Relaxed structures: amorphous Pb50Te50 oxide

A learned potential made each cell by melting and quenching, and DFT then relaxed it at 0 K.

A cell of the glass, with its volume free (O60Pb20Te20), relaxed in r2SCAN+rVV10:
100
Lattice="12.236 0 0 0 12.236 0 0 0 12.236" pbc="T T T"
O 11.636 6.35 0.018
O 2.143 7.263 0.228
Pb 10.973 9.05 0.257
O 8.806 8.244 0.63
Te 7.536 6.848 0.709
O 5.962 2.432 0.864
O 4.255 9.865 0.867
O 3.145 2.111 1.082
Te 0.891 6.257 1.216
O 12.155 12.019 1.446
O 9.378 0.618 1.496
O 6.385 8.096 1.608
O 4.493 4.645 1.901
Pb 8.178 2.696 1.952
O 10.123 10.273 2.004
Te 4.553 2.755 2.133
O 0.155 7.765 2.109
Pb 7.753 10.051 2.098
Te 4.253 8.527 2.163
Pb 2.151 11.797 2.16
Te 10.672 12.067 2.621
O 11.493 4.972 2.94
O 11.278 1.902 3.066
Te 9.887 5.901 3.068
O 2.759 9.41 3.095
Te 0.696 2.805 3.218
O 2.369 6.422 3.425
O 5.306 9.344 3.547
O 7.35 1.48 3.598
O 8.716 4.529 3.574
O 1.758 1.294 3.714
O 3.035 3.722 3.813
Te 3.848 5.409 4.038
Pb 1.095 8.323 4.101
O 8.224 9.091 4.139
O 0.707 10.864 4.224
O 5.921 3.81 4.69
O 10.054 6.568 4.805
Pb 4.033 10.685 4.909
Te 6.348 2.054 5.088
O 0.616 3.228 5.071
Te 6.856 8.407 5.239
Te 0.264 12.162 5.522
Pb 12.149 5.382 5.756
O 3.254 5.248 5.924
Pb 2.7 2.831 5.986
O 6.232 10.011 5.961
Pb 8.388 4.789 6.088
Pb 10.318 8.623 6.101
O 3.051 9.043 6.117
O 7.811 2.404 6.219
O 10.442 4.118 6.49
O 11.178 11.219 6.465
Pb 8.522 11.698 6.572
O 8.102 8.006 6.655
O 1.728 11.643 6.681
Pb 4.11 6.785 7.434
Te 1.567 9.173 7.353
O 6.483 0.236 7.546
O 0.957 1.823 7.534
O 11.175 6.991 7.613
O 1.904 7.369 7.857
O 0.676 4.822 8.024
O 9.396 9.988 8.059
Pb 4.792 10.897 8.164
Pb 11.042 3.043 8.291
O 3.473 0.736 8.546
O 8.905 0.803 8.502
Te 1.64 0.47 8.65
Te 7.183 1.604 8.678
O 7.733 5.506 8.767
O 2.523 9.926 8.754
Te 0.023 6.306 9.01
Pb 8.318 7.904 9.049
Te 10.775 10.791 9.14
O 3.93 5.462 9.18
O 6.339 9.1 9.213
O 11.91 9.337 9.347
Te 2.919 3.838 9.433
O 10.857 5.133 9.632
O 8.678 3.157 10.092
O 1.598 1.916 10.184
O 6.732 0.743 10.282
O 4.361 3.181 10.445
Te 7.487 4.597 10.364
O 4.528 10.729 10.469
O 1.984 4.683 10.824
O 4.219 8.128 10.784
O 9.776 10.567 10.758
O 11.488 0.747 10.876
Te 5.685 9.29 10.998
Pb 2.386 9.578 11.131
Pb 9.167 0.569 11.294
O 6.716 7.068 11.272
Pb 4.586 1.116 11.373
O 8.758 5.433 11.581
Pb 10.768 4.358 11.669
Pb 3.961 5.878 11.662
Te 0.747 1.317 11.833
O 1.851 12.049 11.849

A cell of the glass, with its volume free (O60Pb20Te20), relaxed in r2SCAN+rVV10:
100
Lattice="12.1721 0 0 0 12.1721 0 0 0 12.1721" pbc="T T T"
O 3.283 10.53 0.14
Pb 9.644 11.633 0.283
O 1.671 2.168 0.388
Te 7.583 4.034 0.417
O 4.224 1.003 0.461
Te 2.432 0.436 0.654
O 5.173 8.32 0.719
Pb 8.179 7.811 0.759
Pb 5.644 10.612 0.801
O 3.984 6.175 0.94
O 10.577 5.224 0.978
Pb 4.126 3.696 1.128
Pb 0.185 9.023 1.466
O 9.206 1.512 1.632
Pb 11.316 2.79 1.586
O 6.388 4.418 1.827
O 10.333 7.918 1.838
O 10.987 10.994 2.117
O 7.898 11.345 2.145
O 0.979 6.672 2.174
Te 4.068 7.46 2.386
Te 7.656 0.995 2.588
Te 10.395 6.142 2.595
O 8.501 6.229 2.656
O 1.267 4.007 2.854
O 4.758 10.062 2.865
O 5.686 7.188 3.23
O 11.843 1.227 3.321
O 10.018 3.81 3.296
O 3.904 2.822 3.414
O 3.284 5.937 3.57
Te 1.381 5.664 3.724
Te 11.152 11.749 3.831
Te 3.991 11.458 3.854
O 5.64 0.178 3.997
Pb 6.919 5.325 4.048
O 8.275 1.087 4.343
Te 2.29 2.424 4.299
Pb 7.605 9.22 4.274
O 0.617 10.914 4.294
O 9.788 9.379 5.022
Te 10.178 3.145 5.051
Pb 5.612 2.06 5.218
O 2.224 3.968 5.417
O 3.445 1.4 5.51
O 3.88 10.516 5.456
O 11.423 4.465 5.555
O 7.826 7.123 5.592
O 8.625 4.012 5.652
Pb 1.509 9.584 5.899
Te 10.401 8.066 6.208
O 7.114 10.245 6.174
Pb 3.921 5.569 6.366
O 0.742 1.691 6.556
Pb 7.968 12.141 6.847
O 1.673 6.417 6.91
O 5.66 0.499 7.002
O 6.319 5.383 7.042
O 11.705 9.119 7.024
Te 12.092 0.202 7.326
Pb 0.606 4.02 7.288
Te 7.413 6.939 7.447
Pb 5.256 10.412 7.378
O 1.467 11.292 7.435
O 9.169 8.208 7.64
Pb 7.812 3.606 7.747
Pb 3.491 1.157 7.84
O 3.65 3.834 7.87
O 10.207 2.834 8.086
O 8.604 5.677 8.283
Te 1.924 7.148 8.639
O 3.714 6.528 8.736
O 7.286 11.353 8.986
O 12.018 0.822 9.091
O 4.903 2.285 9.454
Te 4.661 4.189 9.467
O 0.887 5.869 9.505
O 9.8 10.386 9.639
Te 8.028 9.772 9.74
Te 10.1 2.054 9.797
O 4.343 11.673 9.774
Pb 1.467 2.406 10.286
O 8.767 3.345 10.334
Pb 9.853 5.52 10.414
Te 11.174 8.845 10.422
O 4.656 9.124 10.412
Te 3.088 10.447 10.43
O 11.436 2.984 10.75
Pb 5.967 0.998 10.85
O 3.341 4.252 10.77
O 9.499 8.006 10.847
O 1.969 0.072 11.003
Te 4.503 7.37 11.308
O 2.645 7.592 11.279
O 6.125 3.37 11.597
O 7.785 10.212 11.567
O 7.809 5.74 11.735
O 12.067 7.647 11.686
O 11.377 10.112 11.789
Pb 1.189 5.822 11.938

A cell of the glass, with its volume free (O60Pb20Te20), relaxed in r2SCAN+rVV10:
100
Lattice="12.2639 0 0 0 12.2639 0 0 0 12.2639" pbc="T T T"
O 4.246 9.532 0
O 10.616 4.393 0.139
O 1.23 10.399 0.116
Pb 0.304 2.862 0.188
O 3.333 0.237 0.262
O 10.596 1.169 0.334
O 7.953 12.233 0.483
O 2.167 7.605 0.89
O 9.027 7.493 0.983
Te 9.467 3.279 1.244
O 1.021 0.629 1.3
O 1.567 4.391 1.384
Te 4.759 8.329 1.359
O 6.486 9.108 1.607
O 4.063 5.157 1.94
Pb 7.481 6.167 1.929
Pb 5.887 2.953 1.994
O 11.897 7.466 2.079
O 11.081 2.886 2.222
Te 7.8 12.136 2.34
O 3.646 2.585 2.365
O 6.028 0.551 2.5
Te 1.338 8.163 2.492
Pb 2.848 0.442 2.574
O 9.094 4.649 2.551
Pb 11.457 0.606 2.817
O 8.652 1.482 2.867
Te 2.774 4.223 2.943
O 3.909 9.025 2.87
Pb 11.419 5.292 3.214
O 1.862 6.665 3.552
O 1.101 1.899 3.659
O 0.638 11.168 4.234
O 7.553 6.677 4.422
Pb 6.661 8.802 4.47
O 6.072 2.664 4.598
O 4.177 4.742 4.714
Pb 10.933 9.253 4.758
O 8.638 9.69 4.938
Pb 5.399 0.48 5.122
O 0.305 4.24 5.059
O 10.276 6.505 5.129
Pb 3.578 7.26 5.09
O 7.819 12.25 5.103
O 11.115 1.804 5.206
O 1.82 8.858 5.243
Pb 8.651 2.189 5.322
Te 0.609 2.425 5.394
Te 2.01 10.692 5.378
O 3.73 2.149 5.842
Te 4.976 3.545 5.942
Te 8.586 6.036 5.877
O 10.415 11.167 6.016
Te 8.576 11.07 6.408
O 5.468 9.304 6.545
Pb 12.239 5.982 6.758
O 11.505 8.593 6.927
O 6.353 1.574 7.032
O 8.116 7.481 6.956
O 1.1 10.915 7.03
O 2.361 6.828 7.101
O 9.016 0.545 7.425
Pb 11.382 0.406 7.669
O 5.078 6.217 7.745
O 8.499 3.077 8.047
O 0.049 3.795 7.997
O 10.124 6.059 7.999
O 2.933 4.291 8.092
Te 5.764 8.8 8.318
Te 0.24 9.362 8.344
Pb 3.833 11.762 8.437
Te 7.405 1.642 8.595
Te 3.437 6.372 8.559
Te 9.695 7.747 8.716
O 3.939 8.436 8.778
Te 1.583 3.26 8.935
O 11.339 10.696 8.907
O 5.645 10.535 9.071
O 6.209 3.124 9.383
O 11.522 7.973 9.469
Pb 10.094 3.767 9.585
O 4.836 0.885 9.85
O 11.031 1.477 9.877
O 2.678 11.123 10.248
O 9.038 7.053 10.354
O 1.332 4.279 10.464
Te 4.76 2.724 10.554
Te 6.868 5.562 10.693
O 8.654 2.167 10.818
Te 9.727 0.65 11.038
Pb 2.418 8.96 11.048
O 5.171 4.745 11.151
O 6.332 7.212 11.448
Pb 5.441 11.818 11.748
Te 1.643 12.1 11.738
Pb 7.883 8.868 11.955
O 5.602 2.066 12.081
O 7.764 4.878 12.172
Pb 2.921 5.589 12.195
Pb 10.841 6.787 12.167

A cell of the glass, with its volume free (O60Pb20Te20), relaxed in r2SCAN+rVV10:
100
Lattice="12.1642 0 0 0 12.1642 0 0 0 12.1642" pbc="T T T"
Te 4.277 3.788 0.41
Pb 0.745 3.556 0.659
O 9.821 6.16 0.831
O 3.037 2.511 1.019
Pb 9.467 3.891 1
Te 3.179 8.635 0.982
O 2.267 6.985 1.062
O 11.996 1.577 1.308
Te 5.983 0.012 1.435
Pb 7.197 8.589 1.36
Pb 2.185 12.125 1.583
O 9.463 8.781 1.74
Pb 11.519 9.967 1.663
O 4.435 11.183 1.757
O 2.022 9.715 2.015
O 7.256 10.929 2.021
O 11.841 7.722 2.088
O 9.956 0.044 2.449
O 4.372 8.218 2.369
Te 10.149 6.963 2.508
O 7.935 4.574 2.826
O 5.933 1.139 2.92
Te 11.315 1.226 3.04
O 11.41 5.39 3.054
Pb 1.332 6.632 3.223
O 3.607 4.605 3.392
O 1.165 3.226 3.457
O 0.494 12.16 3.457
Te 2.968 2.895 3.79
Te 7.954 2.965 3.816
Pb 5.757 5.655 3.883
Pb 8.7 10.805 3.885
O 11.011 9.657 4.071
Pb 3.94 9.709 4.186
O 6.388 3.398 4.758
O 6.056 10.59 4.753
O 7.891 0.784 5.127
Pb 11.408 4.338 5.1
Pb 5.577 0.553 5.226
O 4.879 7.751 5.224
O 9.124 3.448 5.262
O 1.218 8.702 5.281
O 7.986 6.31 5.443
Te 0.048 10.224 5.372
O 10.559 0.297 5.562
O 2.815 2.955 5.688
O 10.92 6.621 5.809
O 4.967 5.251 6.131
Te 9.249 7.251 6.439
O 2.689 12.113 6.354
Te 9.06 0.677 6.613
Pb 1.054 1.556 6.636
Te 3.962 6.785 6.621
Pb 6.446 9.281 6.557
O 4.249 9.928 6.806
O 0.996 5.123 6.894
O 11.327 9.515 6.914
O 8.632 11.025 6.913
Pb 7.674 4.399 7.029
Pb 0.508 7.547 7.271
Pb 4.398 3.311 7.387
O 6.688 0.909 7.767
Te 3.048 10.955 7.772
O 9.152 6.038 7.863
O 5.037 7.352 8.023
O 2.151 2.834 8.326
O 3.286 5.179 8.308
O 11.636 3.521 8.368
Te 1.325 4.528 8.629
Pb 9.648 10.111 8.729
O 4.196 12.123 8.749
O 1.327 0.404 8.817
O 6.397 10.407 8.768
O 8.922 3.488 9.239
Te 6.258 0.014 9.329
O 8.179 8.445 9.263
O 6.228 4.441 9.398
Te 10.641 2.718 9.812
O 11.382 7.603 9.86
O 8.375 12.008 9.858
O 2.021 7.269 9.971
Pb 4.21 6.236 10.091
Te 2.211 1.297 10.242
Pb 0.4 10.523 10.163
Te 6.574 8.679 10.26
Te 7.139 3.161 10.402
Pb 9.178 6.315 10.415
O 0.749 2.32 10.818
O 10.887 4.08 11.072
Te 0.552 7.17 11.142
O 3.157 4.354 11.194
O 10.697 11.383 11.231
O 1.843 11.891 11.348
O 7.173 7.32 11.463
O 5.392 2.629 11.588
O 6.991 9.978 11.567
O 9.245 1.746 11.657
O 7.762 4.32 11.725
Te 9.025 12.063 11.703
O 0.744 8.941 11.789

A cell of the glass, with its volume free (O60Pb20Te20), relaxed in r2SCAN+rVV10:
100
Lattice="12.1791 0 0 0 12.1791 0 0 0 12.1791" pbc="T T T"
O 0.85 3.257 0.055
O 0.119 10.607 0.093
O 9.815 3.67 0.179
O 6.646 6.627 0.244
O 9.735 0.854 0.312
O 3.799 5.367 0.534
O 3.172 9.314 0.454
Pb 11.255 5.44 0.7
O 3.938 0.129 0.804
Pb 0.261 0.853 0.885
Te 11.501 9.219 1.046
O 7.021 4.184 1.103
O 9.173 6.404 1.101
Te 9.325 2.372 1.418
O 9.796 9.918 1.367
Te 3.729 1.922 1.535
Te 7.515 5.851 1.796
Pb 6.029 11.826 1.823
O 1.703 5.968 2.198
O 11.004 2.213 2.26
Te 2.78 10.2 2.287
Te 3.558 5.683 2.382
O 2.117 1.473 2.461
O 4.587 10.298 2.81
O 4.989 1.426 2.874
O 3.445 3.852 2.885
O 12.03 11.444 2.99
Pb 9.688 11.629 2.974
O 2.645 8.508 3.062
Pb 1.051 3.573 3.236
O 8.703 4.457 3.164
Pb 8.025 8.652 3.277
O 11.242 5.594 3.372
O 7.19 11.017 3.907
Pb 0.873 7.299 4.088
O 9.788 9.677 4.218
O 2.287 11.037 4.338
Te 6.772 3.239 4.538
Te 9.848 5.149 4.524
O 8.231 2.065 4.69
O 2.618 5.89 4.663
O 9.007 6.843 4.698
O 6.415 7.989 4.702
Te 0.597 11.779 4.725
Pb 4.441 8.863 5.069
Pb 3.67 0.955 5.319
O 1.751 2.781 5.391
O 11.15 2.528 5.511
O 12.139 10.189 5.574
O 9.933 11.847 5.623
Te 7.037 11.534 5.703
O 7.283 4.528 5.81
O 5.737 2.32 5.87
O 5.248 11.04 5.977
Te 10.157 10.004 6.12
O 0.245 4.948 6.353
Pb 7.263 6.839 6.36
O 4.611 6.577 6.503
O 7.927 10.052 6.501
Pb 9.388 1.698 6.601
Te 0.379 3.108 6.631
Te 2.862 5.864 6.562
O 1.817 7.427 6.641
O 1.979 12.133 6.79
Pb 2.259 9.512 7.743
O 3.636 1.832 7.751
Pb 5.365 3.412 7.825
O 10.704 10.928 8.039
O 10.106 4.552 8.103
O 4.503 8.849 8.166
Te 2.138 0.922 8.453
Pb 11.879 6.014 8.539
O 10.303 8.173 8.871
Pb 6.122 10.394 8.855
O 3.136 6.529 8.981
Te 4.96 7.212 9.066
O 3.037 11.592 9.148
O 6.566 2.044 9.171
O 0.733 3.929 9.404
Te 11.029 9.765 9.535
Te 9.412 4.159 9.83
O 7.874 5.205 9.903
O 6.591 8.496 9.861
O 2.161 9.211 10.114
Pb 9.162 0.384 10.361
O 2.629 1.949 10.433
Te 5.633 1.063 10.525
O 9.49 10.333 10.452
O 10.499 5.544 10.554
Te 1.963 3.688 10.804
O 4.679 10.475 10.768
O 4.474 7.509 10.911
Pb 8.855 7.465 10.859
O 7.049 12.018 10.867
Te 2.844 10.677 11.123
Pb 2.318 7.14 11.238
Pb 5.76 4.657 11.457
O 11.162 8.08 11.761
O 5.979 2.166 11.968
Pb 5.845 8.852 12.076
